Relaxed structures from a DFT study of these cases:
- the reaction MoCl5 → MoCl4* + Cl* on bare TiN(100)
- MoCl5 adsorbed on bare TiN(100)

They can include metastable forms and reference structures, such as a clean host or a free molecule. Learned potentials proposed many of the starting structures, and made any amorphous part.

A slab (Cl5MoN52Ti52, net moment 1.1 μB), relaxed in r2SCAN+rVV10 with the first 52 atoms held:
110
Lattice="10.77 0 0 0 10.77 0 0 0 25" pbc="T T F"
N 0 0 6
Ti 2.071 0.414 6
N 4.142 0.828 6
Ti 6.214 1.243 6
N 8.285 1.657 6
Ti 10.356 2.071 6
N 1.657 2.485 6
Ti 3.728 2.9 6
N 5.799 3.314 6
Ti 7.87 3.728 6
N 9.942 4.142 6
Ti 1.243 4.557 6
N 3.314 4.971 6
Ti 5.385 5.385 6
N 7.456 5.799 6
Ti 9.527 6.214 6
N 0.828 6.628 6
Ti 2.9 7.042 6
N 4.971 7.456 6
Ti 7.042 7.87 6
N 9.113 8.285 6
Ti 0.414 8.699 6
N 2.485 9.113 6
Ti 4.557 9.527 6
N 6.628 9.942 6
Ti 8.699 10.356 6
Ti 0 0 8.112
N 2.071 0.414 8.112
Ti 4.142 0.828 8.112
N 6.214 1.243 8.112
Ti 8.285 1.657 8.112
N 10.356 2.071 8.112
Ti 1.657 2.485 8.112
N 3.728 2.9 8.112
Ti 5.799 3.314 8.112
N 7.87 3.728 8.112
Ti 9.942 4.142 8.112
N 1.243 4.557 8.112
Ti 3.314 4.971 8.112
N 5.385 5.385 8.112
Ti 7.456 5.799 8.112
N 9.527 6.214 8.112
Ti 0.828 6.628 8.112
N 2.9 7.042 8.112
Ti 4.971 7.456 8.112
N 7.042 7.87 8.112
Ti 9.113 8.285 8.112
N 0.414 8.699 8.112
Ti 2.485 9.113 8.112
N 4.557 9.527 8.112
Ti 6.628 9.942 8.112
N 8.699 10.356 8.112
Ti 2.053 0.412 10.215
N 4.146 0.83 10.241
Ti 6.248 1.224 10.224
Ti 10.338 2.037 10.224
N 1.654 2.482 10.238
Ti 3.735 2.903 10.224
N 5.802 3.31 10.239
Ti 7.873 3.71 10.214
N 9.943 4.139 10.241
Ti 1.246 4.55 10.224
N 3.314 4.971 10.235
Ti 5.381 5.392 10.224
N 7.455 5.803 10.241
Ti 9.525 6.232 10.215
N 0.826 6.631 10.239
Ti 2.893 7.039 10.224
N 4.974 7.459 10.239
Ti 7.06 7.905 10.224
Ti 0.38 8.717 10.224
N 2.482 9.112 10.241
Ti 4.575 9.529 10.215
N 8.288 1.651 10.274
N 9.11 8.291 10.274
N 6.634 9.944 10.274
N 10.763 10.767 10.274
Ti 8.698 10.355 10.379
Ti 4.138 0.836 12.226
Ti 1.666 2.496 12.231
Ti 5.788 3.323 12.232
Ti 9.949 4.147 12.226
Ti 3.314 4.971 12.236
Ti 7.449 5.794 12.227
Ti 0.839 6.619 12.231
Ti 4.962 7.445 12.232
Ti 2.49 9.105 12.227
N 2.102 0.42 12.317
N 6.194 1.256 12.326
N 10.37 2.09 12.327
N 7.864 3.759 12.317
N 9.534 6.182 12.316
N 7.028 7.85 12.326
N 0.434 8.685 12.326
N 4.526 9.521 12.316
Ti 0.046 0.008 12.412
Ti 8.276 1.702 12.413
N 3.729 2.901 12.382
N 1.244 4.556 12.382
N 5.384 5.386 12.382
N 2.899 7.04 12.382
Ti 9.12 8.241 12.415
Ti 6.584 9.934 12.415
N 8.699 10.356 12.448
Mo 8.695 10.35 14.676
Cl 0.319 0.064 14.819
Cl 8.219 1.975 14.819
Cl 9.178 7.957 14.819
Cl 6.302 9.875 14.819
Cl 8.696 10.351 17.018

A slab (Cl5MoN52Ti52, net moment 1.1 μB), relaxed in r2SCAN+rVV10 with the first 52 atoms held:
110
Lattice="10.77 0 0 0 10.77 0 0 0 25" pbc="T T F"
N 0 0 6
Ti 2.071 0.414 6
N 4.142 0.828 6
Ti 6.214 1.243 6
N 8.285 1.657 6
Ti 10.356 2.071 6
N 1.657 2.485 6
Ti 3.728 2.9 6
N 5.799 3.314 6
Ti 7.87 3.728 6
N 9.942 4.142 6
Ti 1.243 4.557 6
N 3.314 4.971 6
Ti 5.385 5.385 6
N 7.456 5.799 6
Ti 9.527 6.214 6
N 0.828 6.628 6
Ti 2.9 7.042 6
N 4.971 7.456 6
Ti 7.042 7.87 6
N 9.113 8.285 6
Ti 0.414 8.699 6
N 2.485 9.113 6
Ti 4.557 9.527 6
N 6.628 9.942 6
Ti 8.699 10.356 6
Ti 0 0 8.112
N 2.071 0.414 8.112
Ti 4.142 0.828 8.112
N 6.214 1.243 8.112
Ti 8.285 1.657 8.112
N 10.356 2.071 8.112
Ti 1.657 2.485 8.112
N 3.728 2.9 8.112
Ti 5.799 3.314 8.112
N 7.87 3.728 8.112
Ti 9.942 4.142 8.112
N 1.243 4.557 8.112
Ti 3.314 4.971 8.112
N 5.385 5.385 8.112
Ti 7.456 5.799 8.112
N 9.527 6.214 8.112
Ti 0.828 6.628 8.112
N 2.9 7.042 8.112
Ti 4.971 7.456 8.112
N 7.042 7.87 8.112
Ti 9.113 8.285 8.112
N 0.414 8.699 8.112
Ti 2.485 9.113 8.112
N 4.557 9.527 8.112
Ti 6.628 9.942 8.112
N 8.699 10.356 8.112
Ti 2.053 0.38 10.223
N 4.139 0.825 10.239
Ti 6.22 1.246 10.224
N 8.288 1.654 10.239
Ti 10.358 2.053 10.215
N 1.658 2.482 10.241
Ti 3.731 2.893 10.224
N 5.799 3.314 10.235
Ti 7.867 3.735 10.224
N 9.94 4.146 10.24
Ti 1.24 4.575 10.214
N 3.311 4.974 10.239
Ti 5.378 5.382 10.224
N 7.46 5.802 10.239
Ti 9.546 6.248 10.223
Ti 2.865 7.06 10.223
N 4.967 7.455 10.241
Ti 7.061 7.873 10.214
Ti 4.538 9.525 10.214
N 6.631 9.943 10.241
Ti 8.733 10.337 10.223
N 0.826 6.634 10.274
N 9.12 8.288 10.273
N 2.479 9.11 10.273
N 0.003 10.763 10.274
Ti 0.414 8.699 10.379
Ti 4.151 0.839 12.231
Ti 8.274 1.666 12.232
Ti 1.664 2.49 12.226
Ti 5.799 3.314 12.236
Ti 9.934 4.138 12.226
Ti 3.324 4.962 12.232
Ti 7.447 5.789 12.232
Ti 4.975 7.449 12.226
Ti 6.623 9.949 12.226
N 2.085 0.434 12.326
N 10.35 2.102 12.317
N 1.249 4.526 12.317
N 9.513 6.194 12.326
N 2.919 7.028 12.326
N 7.011 7.864 12.316
N 4.588 9.533 12.316
N 8.679 10.37 12.326
Ti 10.763 0.043 12.415
N 6.214 1.244 12.382
N 3.729 2.899 12.382
N 7.869 3.729 12.382
N 5.384 5.384 12.382
Ti 0.836 6.584 12.415
Ti 9.07 8.277 12.416
N 0.414 8.699 12.446
Ti 2.529 9.12 12.415
Mo 0.414 8.699 14.673
Cl 10.705 0.322 14.819
Cl 0.894 6.305 14.819
Cl 8.791 8.219 14.819
Cl 2.808 9.179 14.819
Cl 0.414 8.699 17.016

A slab (Cl5MoN52Ti52, net moment 1.2 μB), relaxed in r2SCAN+rVV10 with the first 52 atoms held:
110
Lattice="10.77 0 0 0 10.77 0 0 0 25" pbc="T T F"
N 0 0 6
Ti 2.071 0.414 6
N 4.142 0.828 6
Ti 6.214 1.243 6
N 8.285 1.657 6
Ti 10.356 2.071 6
N 1.657 2.485 6
Ti 3.728 2.9 6
N 5.799 3.314 6
Ti 7.87 3.728 6
N 9.942 4.142 6
Ti 1.243 4.557 6
N 3.314 4.971 6
Ti 5.385 5.385 6
N 7.456 5.799 6
Ti 9.527 6.214 6
N 0.828 6.628 6
Ti 2.9 7.042 6
N 4.971 7.456 6
Ti 7.042 7.87 6
N 9.113 8.285 6
Ti 0.414 8.699 6
N 2.485 9.113 6
Ti 4.557 9.527 6
N 6.628 9.942 6
Ti 8.699 10.356 6
Ti 0 0 8.112
N 2.071 0.414 8.112
Ti 4.142 0.828 8.112
N 6.214 1.243 8.112
Ti 8.285 1.657 8.112
N 10.356 2.071 8.112
Ti 1.657 2.485 8.112
N 3.728 2.9 8.112
Ti 5.799 3.314 8.112
N 7.87 3.728 8.112
Ti 9.942 4.142 8.112
N 1.243 4.557 8.112
Ti 3.314 4.971 8.112
N 5.385 5.385 8.112
Ti 7.456 5.799 8.112
N 9.527 6.214 8.112
Ti 0.828 6.628 8.112
N 2.9 7.042 8.112
Ti 4.971 7.456 8.112
N 7.042 7.87 8.112
Ti 9.113 8.285 8.112
N 0.414 8.699 8.112
Ti 2.485 9.113 8.112
N 4.557 9.527 8.112
Ti 6.628 9.942 8.112
N 8.699 10.356 8.112
Ti 2.09 0.417 10.215
Ti 10.337 2.069 10.215
N 1.66 2.487 10.241
Ti 3.762 2.881 10.223
Ti 7.852 3.694 10.224
N 9.938 4.139 10.239
Ti 1.25 4.56 10.224
N 3.317 4.968 10.239
Ti 5.388 5.367 10.215
N 7.458 5.796 10.241
Ti 9.531 6.206 10.224
N 0.828 6.628 10.235
Ti 2.896 7.049 10.224
N 4.969 7.46 10.241
Ti 7.039 7.889 10.215
N 9.11 8.288 10.239
Ti 0.407 8.696 10.224
N 2.489 9.116 10.239
Ti 4.575 9.561 10.223
Ti 8.665 10.374 10.223
N 10.767 10.769 10.241
N 4.149 0.831 10.273
N 8.278 1.654 10.273
N 5.802 3.308 10.273
N 6.625 9.948 10.273
Ti 6.213 1.243 10.377
Ti 1.653 2.493 12.227
Ti 9.951 4.153 12.232
Ti 3.303 4.98 12.232
Ti 7.464 5.804 12.227
Ti 0.828 6.628 12.236
Ti 4.963 7.451 12.227
Ti 9.123 8.276 12.232
Ti 2.476 9.103 12.232
Ti 0.004 10.763 12.227
N 2.04 0.408 12.317
N 10.387 2.077 12.317
N 3.709 2.914 12.326
N 7.884 3.748 12.326
N 5.379 5.416 12.317
N 7.048 7.839 12.317
N 4.543 9.508 12.326
N 8.718 10.342 12.326
Ti 4.099 0.821 12.414
N 6.213 1.243 12.449
Ti 8.328 1.664 12.413
Ti 5.791 3.358 12.413
N 1.244 4.558 12.382
N 9.529 6.213 12.382
N 2.898 7.043 12.382
N 0.413 8.698 12.382
Ti 6.635 9.898 12.414
Mo 6.213 1.242 14.678
Cl 3.819 0.763 14.819
Cl 8.607 1.722 14.818
Cl 5.733 3.636 14.818
Cl 6.693 9.618 14.819
Cl 6.213 1.242 17.02
